Relaxed point defects in Zn3InAlO6 (R3m)

Each is one defect in a periodic cell, named by the atoms that it adds and removes. Nearby atoms may have rearranged, and its site needn't be the most stable one. Unless it was free, the lattice is the bulk crystal's, which may come from another functional.

O in place of one In atom (Al9In8O55Zn27, charge +1), loosely relaxed in r2SCAN:
99
Lattice="-4.8729 -8.4402 0 4.8729 -8.4402 0 1.6243 -4.689 13.7613" pbc="T T T"
Zn -0.011 -11.254 0.013
Zn 1.631 -8.413 0.006
Zn 4.861 -8.436 0.024
Zn -1.604 -2.804 0.006
O 1.636 -12.188 0.644
O -3.25 -9.381 0.647
O 0 -9.361 0.641
O -1.639 -6.567 0.622
O -0.005 -14.992 0.65
O -1.622 -12.184 0.66
O 3.239 -9.372 0.662
O 1.619 -6.544 0.656
O 0.009 -3.751 0.654
O -0.004 -16.878 2.544
Al -0.004 -14.991 2.515
O -1.628 -14.059 2.535
O 1.624 -14.067 2.523
Al -1.623 -12.188 2.53
Al 1.623 -12.193 2.517
O -3.246 -11.255 2.532
O 3.245 -11.262 2.534
O 0.002 -11.25 2.514
Al -3.244 -9.384 2.514
Al -0.006 -9.375 2.517
Al 3.232 -9.382 2.515
O -1.629 -8.438 2.52
O 1.609 -8.432 2.533
Al -1.629 -6.565 2.507
Al 1.617 -6.555 2.517
O -0.014 -5.63 2.528
Al 0.002 -3.755 2.516
O -0.002 -14.989 4.403
O -1.615 -12.186 4.414
O 1.61 -12.196 4.4
O -3.24 -9.387 4.402
O -0.011 -9.392 4.399
O 3.218 -9.392 4.387
O -1.625 -6.57 4.397
O 1.627 -6.554 4.401
O 0.008 -3.752 4.402
Zn -0.02 -16.891 4.931
Zn -1.63 -14.061 5.037
Zn 1.637 -14.067 5.025
Zn -3.244 -11.264 5.037
Zn 3.244 -11.268 5.011
Zn -1.616 -8.44 5.026
Zn 1.606 -8.435 5.01
Zn -0.003 -5.631 5.032
Zn 0.007 -11.254 5.065
O -0.077 -16.92 6.903
O -1.614 -14.065 7.031
O 1.619 -14.079 7.009
O -0.007 -11.253 7.041
O 3.232 -11.291 6.976
O -3.246 -11.238 7.031
O -1.648 -8.432 7.009
O 1.576 -8.424 6.975
O -0.002 -5.621 7.003
Zn 1.567 -17.783 7.462
Zn -0.001 -15.061 7.453
Zn 4.858 -12.19 7.637
Zn 3.182 -9.408 7.575
Zn 1.611 -6.565 7.638
Zn 3.255 -14.996 7.658
Zn -1.63 -12.188 7.677
Zn 1.62 -12.2 7.667
Zn -0.019 -9.369 7.663
O 1.431 -17.442 9.509
O 0.248 -15.365 9.497
O 3.029 -9.484 9.458
O 3.282 -14.974 9.61
O 1.6 -12.257 9.624
O -1.667 -12.201 9.643
O 4.9 -12.152 9.584
O -0.077 -9.345 9.618
O 1.66 -6.534 9.585
O 0.296 -16.698 10.039
In 4.901 -14.032 10.696
In -0.009 -11.244 10.684
In 3.276 -11.174 10.705
In 1.689 -8.432 10.707
In 1.565 -19.674 10.792
In 3.284 -16.801 10.796
In -1.653 -14.097 10.799
In 1.695 -14.065 10.797
O 0 -13.168 11.769
O 3.292 -13.08 11.821
O 4.871 -10.408 11.835
O -1.668 -10.279 11.768
O 1.586 -10.324 11.8
O 0.058 -7.464 11.82
O 3.164 -7.436 11.824
O 1.615 -4.677 11.844
O 1.792 -15.84 11.889
Zn -1.613 -15.954 13.717
Zn 1.62 -10.307 13.749
Zn 4.862 -10.292 13.726
Zn 3.234 -18.745 13.752
Zn -0.008 -13.136 13.754

O in place of one In atom (Al9In8O55Zn27, charge -1), loosely relaxed in r2SCAN:
99
Lattice="-4.8729 -8.4402 0 4.8729 -8.4402 0 1.6243 -4.689 13.7613" pbc="T T T"
Zn -0.002 -11.251 0.03
Zn 4.868 -8.433 0.007
Zn -0.002 -5.619 0.004
O -1.641 -6.572 0.644
O -0.003 -14.994 0.663
O -1.627 -12.186 0.678
O 1.658 -12.199 0.665
O -3.252 -9.378 0.663
O 3.242 -9.373 0.663
O 0.004 -9.339 0.664
O 1.624 -6.548 0.668
O 0.008 -3.748 0.669
O -0.003 -16.876 2.545
Al -0.002 -14.993 2.516
O -1.623 -14.059 2.55
O 1.625 -14.067 2.538
Al -1.619 -12.186 2.527
Al 1.632 -12.19 2.517
O 3.255 -11.252 2.543
O 0.008 -11.247 2.517
Al -3.245 -9.383 2.517
Al 0.001 -9.37 2.515
Al 3.24 -9.378 2.516
O -1.63 -8.438 2.536
O 1.623 -8.43 2.542
Al -1.629 -6.566 2.51
Al 1.627 -6.554 2.516
O -0.01 -5.629 2.531
Al 0.006 -3.75 2.518
O -3.245 -11.252 2.552
O 0.005 -14.991 4.4
O -1.604 -12.181 4.411
O 1.617 -12.188 4.392
O -3.241 -9.382 4.402
O -0.003 -9.387 4.39
O 3.233 -9.385 4.386
O -1.619 -6.567 4.392
O 1.63 -6.551 4.396
O 0.012 -3.756 4.399
Zn -0.01 -16.883 4.968
Zn -1.621 -14.061 5.033
Zn 1.643 -14.061 5.025
Zn -3.239 -11.262 5.034
Zn 3.252 -11.262 5.02
Zn -1.611 -8.441 5.027
Zn 1.617 -8.436 5.016
Zn 0.002 -5.633 5.035
Zn 0.018 -11.246 5.071
O -0.056 -16.899 6.925
O -1.602 -14.052 7.014
O 1.639 -14.059 6.989
O 3.251 -11.284 6.965
O -3.236 -11.23 7.014
O 0.006 -11.238 7.037
O -1.627 -8.423 6.99
O 1.587 -8.411 6.962
O 0.009 -5.618 6.994
Zn 1.595 -17.776 7.512
Zn 0.02 -15.029 7.512
Zn 4.87 -12.185 7.634
Zn 3.214 -9.385 7.62
Zn 1.628 -6.56 7.635
Zn 3.259 -14.992 7.665
Zn -1.62 -12.178 7.676
Zn 1.644 -12.177 7.684
Zn 0.008 -9.349 7.687
O 2.788 -9.63 9.428
O 1.475 -17.446 9.491
O 0.258 -15.31 9.486
O 3.297 -14.966 9.598
O 1.549 -12.312 9.619
O -1.678 -12.207 9.632
O 4.902 -12.157 9.571
O -0.151 -9.363 9.621
O 1.661 -6.533 9.571
O 0.208 -16.747 9.832
In 4.897 -14.04 10.691
In -0.02 -11.253 10.672
In 3.249 -11.194 10.699
In 1.669 -8.445 10.7
In 1.564 -19.655 10.777
In 3.238 -16.81 10.799
In -1.639 -14.111 10.781
In 1.667 -14.095 10.799
O -0.023 -13.159 11.791
O 3.287 -13.076 11.804
O 4.847 -10.445 11.831
O -1.671 -10.304 11.79
O 1.551 -10.344 11.835
O 0.058 -7.475 11.805
O 3.116 -7.434 11.832
O 1.618 -4.674 11.832
O 1.85 -15.803 11.933
Zn -0.006 -18.721 13.708
Zn -1.603 -15.957 13.707
Zn 3.258 -13.102 13.741
Zn 0.022 -7.494 13.741
Zn 3.237 -18.747 13.751
Zn -0.006 -13.141 13.753

O in place of one In atom (Al9In8O55Zn27, charge -3), loosely relaxed in r2SCAN:
99
Lattice="-4.8729 -8.4402 0 4.8729 -8.4402 0 1.6243 -4.689 13.7613" pbc="T T T"
Zn 0.006 -5.608 0
O 0.015 -14.987 0.699
O -1.625 -12.166 0.683
O 1.631 -12.175 0.686
O -0.007 -9.363 0.679
O -3.272 -9.327 0.681
O 3.252 -9.349 0.664
O 1.608 -6.561 0.691
O -1.62 -6.539 0.684
O -0.016 -3.74 0.684
Al -0.015 -14.97 2.527
O -1.648 -14.036 2.545
Al -1.638 -12.159 2.531
Al 1.606 -12.161 2.526
O -3.266 -11.225 2.533
O -0.016 -11.232 2.544
O 3.235 -11.223 2.546
Al -0.017 -9.361 2.524
Al -3.269 -9.347 2.519
Al 3.227 -9.349 2.518
O -1.639 -8.413 2.541
O 1.604 -8.423 2.547
Al -1.634 -6.539 2.531
Al 1.607 -6.545 2.53
Al -0.012 -3.727 2.527
O -0.03 -16.85 2.57
O 1.619 -14.036 2.556
O -0.013 -5.601 2.556
O -0.025 -14.941 4.388
O -1.646 -12.146 4.4
O 1.591 -12.149 4.397
O -3.269 -9.353 4.381
O -0.033 -9.359 4.396
O 3.205 -9.353 4.396
O -1.642 -6.537 4.397
O 1.604 -6.542 4.4
O -0.015 -3.722 4.394
Zn -0.021 -16.837 4.982
Zn 1.611 -14.027 5.041
Zn 3.228 -11.232 5.029
Zn -1.653 -14.024 5.056
Zn -3.269 -11.213 5.077
Zn -0.023 -11.221 5.091
Zn -1.654 -8.417 5.07
Zn 1.581 -8.416 5.057
Zn -0.021 -5.598 5.058
O -0.122 -16.772 6.899
O -1.711 -13.987 6.988
O 1.598 -14.007 6.976
O -3.345 -11.211 6.998
O -0.062 -11.216 7.039
O 3.185 -11.24 6.968
O -1.727 -8.39 6.982
O 1.502 -8.417 6.997
O -0.046 -5.598 6.994
Zn 3.157 -9.334 7.524
Zn -0.07 -14.931 7.645
Zn 3.192 -14.987 7.652
Zn 1.563 -12.157 7.704
Zn 4.804 -12.155 7.671
Zn -1.73 -12.1 7.73
Zn 1.573 -6.539 7.663
Zn 1.336 -17.742 7.829
Zn -0.196 -9.34 7.766
O -2.464 -9.685 9.339
O -0.052 -17.941 9.436
O 0.046 -14.768 9.501
O 3.279 -9.566 9.46
O 3.34 -15.035 9.575
O 4.903 -12.315 9.582
O -1.586 -12.249 9.643
O 1.698 -12.208 9.632
O 0.26 -9.394 9.647
O 1.683 -6.623 9.581
In 1.595 -19.579 10.625
In 3.326 -16.905 10.736
In 1.634 -14.201 10.701
In -1.536 -14.13 10.713
In 4.956 -14.114 10.726
In 0.04 -11.278 10.697
In 3.34 -11.329 10.764
In 1.816 -8.458 10.767
O 3.269 -13.233 11.811
O 0.079 -13.121 11.849
O 1.713 -10.356 11.842
O 0.095 -7.541 11.827
O 1.695 -4.706 11.777
O 1.86 -15.933 11.854
O -1.545 -10.353 11.854
O 3.192 -7.424 11.89
O 4.924 -10.721 11.956
Zn 1.61 -21.513 13.68
Zn 1.617 -15.933 13.705
Zn 4.863 -15.918 13.744
Zn 3.24 -13.108 13.726
Zn -0.001 -18.704 13.753
Zn 3.244 -18.735 13.757
Zn -1.63 -15.909 13.758
Zn -0.005 -13.108 13.76

O in place of one In atom (Al9In8O55Zn27, charge -5), loosely relaxed in r2SCAN:
99
Lattice="-4.8729 -8.4402 0 4.8729 -8.4402 0 1.6243 -4.689 13.7613" pbc="T T T"
Zn 0.072 -11.215 0.053
O 0.063 -14.997 0.701
O -1.594 -12.179 0.685
O 1.709 -12.184 0.695
O -3.208 -9.338 0.699
O 0.05 -9.315 0.697
O 3.31 -9.347 0.671
O -1.567 -6.538 0.698
O 1.634 -6.537 0.7
O 0.036 -3.765 0.7
Al 0.051 -14.989 2.533
O -1.574 -14.052 2.535
Al -1.59 -12.173 2.517
Al 1.683 -12.173 2.522
O -3.209 -11.222 2.537
O 0.045 -11.231 2.516
O 3.3 -11.222 2.547
Al -3.207 -9.348 2.533
Al 0.047 -9.342 2.523
Al 3.306 -9.347 2.509
O 1.679 -8.415 2.549
Al -1.581 -6.544 2.538
Al 1.661 -6.538 2.522
Al 0.044 -3.736 2.522
O 0.05 -16.855 2.557
O 1.672 -14.05 2.555
O -1.584 -8.413 2.556
O 0.028 -5.613 2.57
O 0.049 -14.978 4.4
O -1.593 -12.169 4.359
O 1.665 -12.164 4.369
O 0.044 -9.355 4.37
O -3.2 -9.347 4.401
O 3.308 -9.341 4.365
O -1.595 -6.549 4.408
O 1.669 -6.514 4.37
O 0.061 -3.734 4.372
Zn 0.037 -11.231 5.038
Zn 3.297 -11.214 5.031
Zn 1.682 -8.412 5.029
Zn 0.035 -16.862 5.098
Zn -1.581 -14.037 5.052
Zn 1.669 -14.025 5.095
Zn -3.206 -11.226 5.056
Zn -1.565 -8.427 5.098
Zn 0.037 -5.604 5.052
O -0.065 -11.288 6.917
O 3.411 -11.262 6.904
O 1.693 -8.287 6.9
O 0.046 -16.848 7.015
O -1.591 -14.025 6.97
O 1.673 -13.984 7.012
O -3.206 -11.236 6.973
O -1.533 -8.433 7.016
O 0.013 -5.617 6.976
Zn 4.929 -12.184 7.641
Zn 1.662 -6.514 7.638
Zn 1.667 -17.782 7.711
Zn 0.047 -14.971 7.705
Zn 3.26 -14.99 7.693
Zn -1.603 -12.169 7.695
Zn 1.688 -12.015 7.777
Zn 0.17 -9.4 7.776
Zn 3.277 -9.355 7.916
O 1.7 -10.255 8.664
O 1.789 -17.961 9.556
O 3.223 -15.016 9.601
O -0.04 -14.791 9.552
O -1.635 -12.198 9.613
O 4.868 -12.248 9.555
O 1.576 -6.545 9.553
O 1.656 -12.422 9.735
O -0.196 -9.235 9.741
O 3.628 -9.17 9.851
In 0.041 -11.232 10.578
In 3.262 -11.14 10.569
In 1.733 -8.495 10.556
In 1.575 -19.657 10.717
In -1.614 -14.132 10.716
In 4.835 -14.092 10.73
In 3.097 -16.875 10.8
In 1.552 -14.191 10.792
O 3.238 -13.165 11.821
O 1.604 -10.331 11.796
O -0.034 -7.496 11.821
O 1.625 -4.694 11.778
O -0.052 -13.089 11.866
O -1.613 -10.384 11.866
O 2.853 -7.321 11.947
O 1.7 -15.893 11.963
O 4.841 -10.752 11.953
Zn 0.048 -18.72 13.726
Zn -1.561 -15.931 13.717
Zn -3.187 -13.097 13.679
Zn 0.038 -13.096 13.749
Zn 3.32 -13.073 13.694
Zn -1.568 -10.306 13.749
Zn 1.67 -10.295 13.693
Zn 0.096 -7.475 13.693

O in place of one In atom (Al9In8O55Zn27, charge -2, atomic moments summing to 0.9 μB), loosely relaxed in r2SCAN:
99
Lattice="-4.8729 -8.4402 0 4.8729 -8.4402 0 1.6243 -4.689 13.7613" pbc="T T T"
Zn -1.617 -8.442 0.003
Zn -3.242 -5.619 0.002
Zn 0.011 -5.623 0.016
O 0.019 -15.016 0.679
O -1.623 -12.189 0.682
O 1.629 -12.193 0.686
O -3.251 -9.355 0.684
O 0 -9.377 0.686
O 3.261 -9.374 0.672
O -1.615 -6.562 0.678
O 1.621 -6.581 0.675
O -0.014 -3.751 0.679
Al 0.002 -15.003 2.518
O -1.627 -14.07 2.539
O 1.63 -14.067 2.549
Al -1.622 -12.192 2.526
Al 1.618 -12.189 2.528
O -3.252 -11.256 2.541
O -0.003 -11.258 2.547
Al -3.248 -9.379 2.523
Al -0.001 -9.389 2.527
Al 3.245 -9.381 2.525
Al -1.619 -6.566 2.527
Al 1.626 -6.57 2.519
O 0.003 -5.628 2.545
Al -0.002 -3.752 2.523
O -0.008 -16.884 2.568
O 3.245 -11.251 2.554
O -1.622 -8.44 2.55
O 1.623 -8.448 2.552
O 0.003 -14.988 4.387
O -1.618 -12.192 4.397
O 1.613 -12.189 4.402
O -3.237 -9.39 4.391
O -0.003 -9.397 4.401
O 3.236 -9.386 4.408
O -1.616 -6.568 4.398
O 1.626 -6.567 4.392
O 0.002 -3.758 4.396
Zn 0.009 -16.873 4.977
Zn -1.622 -14.069 5.037
Zn 1.634 -14.07 5.035
Zn -3.242 -11.264 5.041
Zn 3.249 -11.272 5.026
Zn -1.617 -8.449 5.038
Zn 1.606 -8.439 5.024
Zn 0.008 -5.634 5.044
Zn -0.004 -11.262 5.082
O -0.007 -16.87 6.921
O -1.649 -14.062 6.978
O 1.631 -14.053 6.976
O -3.264 -11.268 6.98
O -0.014 -11.253 7.038
O 3.232 -11.272 6.983
O -1.625 -8.43 6.978
O 1.585 -8.437 6.981
O -0.002 -5.624 6.991
Zn 3.23 -9.375 7.464
Zn -0.01 -15.017 7.649
Zn 3.237 -15.003 7.641
Zn 1.582 -17.805 7.652
Zn -1.655 -12.199 7.704
Zn 1.607 -12.209 7.701
Zn 4.867 -12.192 7.654
Zn -0.045 -9.37 7.707
Zn 1.617 -6.562 7.653
O 1.947 -17.982 9.48
O 0.019 -14.672 9.489
O 3.23 -9.393 9.474
O 3.283 -14.981 9.565
O -1.618 -12.192 9.633
O 4.854 -12.183 9.581
O 1.695 -12.119 9.635
O 0.1 -9.351 9.64
O 1.624 -6.584 9.58
O -0.427 -17.13 9.686
In 1.612 -19.636 10.712
In 3.192 -16.863 10.712
In -1.578 -14.11 10.712
In 1.607 -14.124 10.712
In 4.891 -14.059 10.692
In 0.015 -11.25 10.698
In 3.293 -11.268 10.818
In 1.637 -8.394 10.82
O 3.256 -13.167 11.824
O 0.029 -13.089 11.846
O -1.571 -10.313 11.844
O 1.655 -10.3 11.84
O -0.028 -7.481 11.825
O 1.639 -4.683 11.787
O 1.794 -15.845 11.864
O 4.892 -10.537 11.89
O 3.065 -7.376 11.895
Zn 0.01 -18.739 13.747
Zn 1.612 -15.952 13.716
Zn 4.862 -15.938 13.749
Zn 3.248 -13.15 13.749
Zn -3.244 -13.127 13.709
Zn -1.609 -15.938 13.752

O in place of one In atom (Al9In8O55Zn27, charge -4, atomic moments summing to 0.9 μB), loosely relaxed in r2SCAN:
99
Lattice="-4.8729 -8.4402 0 4.8729 -8.4402 0 1.6243 -4.689 13.7613" pbc="T T T"
Zn 0.064 -11.225 0.049
Zn -1.587 -8.417 0.001
Zn -3.207 -5.612 0.001
O 0.042 -14.996 0.69
O -1.596 -12.182 0.688
O 1.707 -12.182 0.694
O 3.296 -9.356 0.659
O -3.216 -9.35 0.692
O 0.052 -9.321 0.693
O -1.572 -6.538 0.687
O 1.64 -6.543 0.692
O 0.033 -3.758 0.693
Al 0.045 -14.987 2.528
O -1.578 -14.046 2.549
O 1.669 -14.05 2.55
Al -1.581 -12.17 2.526
Al 1.679 -12.172 2.526
O -3.204 -11.227 2.549
O 0.048 -11.231 2.517
Al -3.207 -9.351 2.529
Al 3.302 -9.35 2.505
Al 0.049 -9.348 2.526
Al -1.581 -6.544 2.533
Al 1.664 -6.54 2.52
Al 0.045 -3.736 2.521
O 0.046 -16.856 2.552
O 3.299 -11.224 2.554
O -1.581 -8.415 2.551
O 1.678 -8.417 2.554
O 0.032 -5.613 2.566
O 0.053 -14.974 4.4
O -1.563 -12.155 4.385
O 1.661 -12.164 4.384
O 0.046 -9.366 4.385
O -3.195 -9.344 4.4
O 3.309 -9.343 4.372
O -1.592 -6.549 4.405
O 1.671 -6.521 4.38
O 0.062 -3.733 4.379
Zn -1.577 -14.035 5.044
Zn -3.2 -11.224 5.043
Zn 3.3 -11.22 5.022
Zn 1.68 -8.413 5.023
Zn 0.038 -5.606 5.043
Zn 0.043 -16.855 5.074
Zn 1.672 -14.03 5.091
Zn 0.054 -11.227 5.092
Zn -1.562 -8.424 5.093
O 3.403 -11.235 6.915
O 1.72 -8.318 6.917
O 0.091 -16.83 6.997
O -1.569 -14.011 6.972
O 1.696 -13.97 7.016
O -3.171 -11.232 6.971
O 0.04 -11.232 7.011
O -1.497 -8.425 7.017
O 0.035 -5.607 6.975
Zn 4.954 -12.169 7.627
Zn 1.683 -6.508 7.63
Zn 1.717 -17.777 7.702
Zn 3.283 -14.983 7.683
Zn 0.076 -14.947 7.704
Zn -1.562 -12.154 7.701
Zn 1.748 -12.012 7.796
Zn 0.223 -9.363 7.798
Zn 3.36 -9.308 7.787
O 1.931 -10.152 8.855
O 4.81 -12.24 9.545
O 1.544 -6.579 9.546
O 1.73 -17.949 9.556
O 3.207 -15.025 9.596
O -0.066 -14.852 9.559
O -1.682 -12.22 9.619
O 1.552 -12.401 9.706
O -0.21 -9.323 9.708
O 3.615 -9.138 9.77
In 3.211 -11.18 10.593
In 1.661 -8.492 10.605
In 1.532 -19.659 10.707
In -1.645 -14.156 10.707
In 4.81 -14.096 10.718
In -0.037 -11.271 10.667
In 3.079 -16.894 10.771
In 1.522 -14.203 10.771
O 3.201 -13.147 11.796
O 1.587 -10.333 11.796
O -0.044 -7.526 11.798
O 1.587 -4.703 11.775
O -0.078 -13.118 11.871
O 4.791 -10.673 11.908
O -1.654 -10.383 11.87
O 2.882 -7.373 11.922
O 1.706 -15.892 11.953
Zn 0.037 -18.718 13.708
Zn -1.563 -15.937 13.713
Zn -3.194 -13.104 13.685
Zn 3.306 -13.081 13.688
Zn 1.674 -10.294 13.707
Zn 0.08 -7.486 13.69

Zn in place of one O atom (Al9In9O53Zn28, charge +2), loosely relaxed in r2SCAN:
99
Lattice="-4.8729 -8.4402 0 4.8729 -8.4402 0 1.6243 -4.689 13.7613" pbc="T T T"
Zn -1.607 -13.794 0.033
Zn -0.208 -11.375 0.033
Zn 1.607 -8.418 0.016
Zn -3.203 -5.642 0.004
Zn -0.079 -16.615 0.11
Zn 3.001 -11.316 0.115
Zn -2.674 -11.572 0.251
O -3.287 -9.493 0.583
O 0.012 -9.456 0.635
O 3.291 -9.395 0.606
O -1.587 -6.572 0.629
O 1.716 -6.515 0.634
O 0.093 -3.642 0.58
O -0.032 -14.832 0.692
O 1.468 -12.233 0.694
O 0.019 -16.839 2.447
O 3.238 -11.275 2.45
O -1.607 -13.95 2.548
O -3.128 -11.31 2.478
Al -3.235 -9.381 2.483
Al -0.003 -9.392 2.5
Al 3.257 -9.372 2.501
O -1.632 -8.454 2.463
O 1.633 -8.433 2.471
Al -1.593 -6.567 2.507
Al 1.651 -6.536 2.501
O 0.025 -5.594 2.463
Al 0.025 -3.742 2.488
Al 0.021 -14.947 2.558
O 1.662 -14.074 2.554
Al 1.597 -12.215 2.561
O -0.08 -11.304 2.552
Al -1.602 -12.189 2.906
O -3.252 -9.395 4.345
O 0.009 -14.993 4.408
O 1.636 -12.176 4.41
O 0.014 -9.383 4.368
O 3.272 -9.381 4.355
O -1.567 -6.576 4.375
O 1.656 -6.552 4.371
O 0.031 -3.717 4.352
O -1.617 -12.175 4.664
Zn 0.017 -16.882 5.04
Zn -1.618 -8.448 5.031
Zn 1.639 -8.437 5.025
Zn 0.032 -5.605 5.04
Zn 1.681 -14.078 5.05
Zn 3.275 -11.249 5.056
Zn -1.608 -14.127 5.152
Zn -3.3 -11.201 5.152
Zn 0.08 -11.203 5.153
O 0.037 -16.887 6.994
O 1.672 -14.067 7.011
O 3.285 -11.261 7.013
O -1.598 -8.443 6.992
O 1.655 -8.448 6.995
O 0.032 -5.618 7.004
O -1.584 -14.083 7.091
O 0.048 -11.25 7.089
O -3.239 -11.241 7.079
Zn 0.064 -15.022 7.644
Zn 3.287 -15.014 7.642
Zn -1.602 -12.183 7.646
Zn 3.288 -9.381 7.628
Zn 1.638 -6.574 7.634
Zn 1.656 -17.798 7.677
Zn 1.674 -12.203 7.682
Zn 4.892 -12.197 7.681
Zn 0.02 -9.363 7.65
O 1.683 -17.828 9.623
O 0.077 -15.049 9.61
O 3.309 -15.04 9.62
O -1.601 -12.184 9.622
O 1.682 -12.206 9.641
O 4.941 -12.205 9.644
O 0.025 -9.373 9.619
O 3.328 -9.397 9.6
O 1.659 -6.577 9.606
In -1.536 -14.067 10.587
In 1.686 -8.491 10.603
In 1.68 -19.698 10.719
In 0.069 -16.905 10.715
In 3.296 -16.898 10.724
In 1.682 -14.086 10.733
In 4.9 -14.072 10.67
In 0.048 -11.267 10.715
In 3.31 -11.267 10.737
O 1.696 -15.962 11.832
O 0.029 -13.155 11.803
O 3.309 -13.149 11.829
O -1.57 -10.328 11.83
O 1.676 -10.305 11.805
O 4.945 -10.337 11.83
O 3.253 -7.484 11.842
O 0.162 -7.472 11.915
O 1.693 -4.825 11.913
Zn 1.868 -6.68 13.008
Zn 0.011 -13.165 13.752
Zn 1.676 -10.293 13.755

Zn in place of one O atom (Al9In9O53Zn28, charge +4), relaxed in r2SCAN:
99
Lattice="-4.8729 -8.4402 0 4.8729 -8.4402 0 1.6243 -4.689 13.7613" pbc="T T T"
Zn 1.665 -8.472 0.001
Zn 0.051 -16.68 0.192
Zn 3.136 -11.406 0.177
Zn -3.055 -11.402 0.259
O -3.258 -9.444 0.599
O 0.006 -9.386 0.643
O 3.34 -9.434 0.588
O -1.611 -6.589 0.646
O 1.633 -6.581 0.649
O 0.045 -3.761 0.624
O 0.026 -14.863 0.692
O 1.539 -12.276 0.69
O -3.043 -11.38 2.332
O 0.036 -16.855 2.449
O -1.614 -13.955 2.449
O -0.096 -11.338 2.443
O 3.253 -11.304 2.46
Al -3.199 -9.376 2.504
Al 0.006 -9.4 2.522
Al 3.28 -9.403 2.523
O -1.61 -8.464 2.486
O 1.662 -8.473 2.467
Al -1.602 -6.591 2.537
Al 1.639 -6.576 2.534
O 0.018 -5.659 2.498
Al 0.011 -3.824 2.519
Al 0.031 -14.959 2.576
O 1.66 -14.092 2.563
Al 1.606 -12.245 2.571
Al -1.567 -12.233 2.936
O -3.238 -9.464 4.328
O 0.073 -3.746 4.345
O -0.011 -15.005 4.406
O 1.625 -12.18 4.401
O 0.035 -9.426 4.365
O 3.299 -9.408 4.364
O -1.581 -6.596 4.403
O 1.681 -6.582 4.38
O -1.602 -12.213 4.67
Zn 0.041 -16.904 5.04
Zn 3.292 -11.275 5.05
Zn -1.603 -8.482 5.026
Zn 1.666 -8.475 5.04
Zn 1.666 -14.086 5.058
Zn 0.042 -5.649 5.061
Zn -1.61 -14.166 5.202
Zn -3.282 -11.241 5.182
Zn 0.089 -11.224 5.183
O 0.035 -16.904 6.991
O 1.655 -14.085 7.016
O 3.282 -11.275 7.004
O -1.607 -8.468 6.983
O 1.655 -8.46 7.008
O 0.037 -5.638 7.032
O -1.597 -14.102 7.132
O -3.238 -11.256 7.097
O 0.045 -11.263 7.104
Zn 0.057 -15.048 7.636
Zn 3.273 -15.038 7.603
Zn -1.6 -12.194 7.634
Zn 0.016 -9.373 7.627
Zn 3.287 -9.399 7.61
Zn 1.65 -17.813 7.666
Zn 1.673 -12.221 7.658
Zn 4.885 -12.203 7.657
Zn 1.636 -6.604 7.66
O 1.646 -17.815 9.624
O 0.049 -15.055 9.619
O 3.271 -15.047 9.603
O -1.614 -12.17 9.609
O 1.668 -12.207 9.618
O 4.92 -12.173 9.634
O 0.006 -9.371 9.602
O 3.314 -9.383 9.605
O 1.677 -6.593 9.665
In 4.86 -14.054 10.596
In -1.531 -14.039 10.573
In 1.662 -8.521 10.602
In 1.667 -19.686 10.69
In 0.037 -16.893 10.698
In 3.277 -16.898 10.686
In 1.663 -14.07 10.7
In 0.038 -11.265 10.684
In 3.275 -11.269 10.707
O 1.647 -15.969 11.834
O 0.02 -13.152 11.785
O 3.302 -13.155 11.817
O -1.587 -10.316 11.796
O 1.66 -10.316 11.793
O 4.913 -10.296 11.84
O 0.121 -7.48 11.901
O 1.675 -4.77 11.893
O 3.284 -7.526 12.023
Zn 1.682 -6.559 12.735
Zn 1.864 -15.81 13.688
Zn 0.012 -13.129 13.719
Zn 4.864 -10.578 13.694
Zn -1.555 -10.351 13.717
Zn 1.62 -10.361 13.729
